Relaxed structures: Cs2RuBr6

In Cs2RuBr6, a fraction x of the Br atoms was replaced by Cl. Every composition used one cell of 9 atoms with 6 of these sites, and the atoms and the lattice relaxed.

Cs2RuBr6 (Fm-3m), spin-polarized, relaxed in vdW-DF2 (VASP):
{"group": "Fm-3m", "cell": {"a": 10.924}, "sites": [["Br", "24e", 0, 0, 0.2371], ["Cs", "8c", 0.25, 0.25, 0.25], ["Ru", "4a", 0, 0, 0]]}

Cs2RuBr5Cl (I4mm), spin-polarized, relaxed in HSE06 (our DFT code):
{"group": "I4mm", "cell": {"a": 7.828, "c": 10.594}, "sites": [["Br", "2a", 0, 0, 0.7701], ["Br", "8c", 0.2262, 0.2262, 0.0014], ["Cl", "2a", 0, 0, 0.2195], ["Cs", "4b", 0, 0.5, 0.2513], ["Ru", "2a", 0, 0, 0.0021]]}

Cs2RuBr2Cl4 (I4/mmm), spin-polarized, relaxed in r2SCAN (our DFT code):
{"group": "I4/mmm", "cell": {"a": 7.486, "c": 10.215}, "sites": [["Br", "4e", 0, 0, 0.2453], ["Cl", "8h", 0.2212, 0.2212, 0], ["Cs", "4d", 0, 0.5, 0.25], ["Ru", "2a", 0, 0, 0]]}

Cs2RuBr2Cl4 (I4/mmm), spin-polarized, relaxed in vdW-DF2 (VASP):
{"group": "I4/mmm", "cell": {"a": 7.626, "c": 10.128}, "sites": [["Br", "4e", 0, 0, 0.2552], ["Cl", "8h", 0.224, 0.224, 0], ["Cs", "4d", 0, 0.5, 0.25], ["Ru", "2a", 0, 0, 0]]}
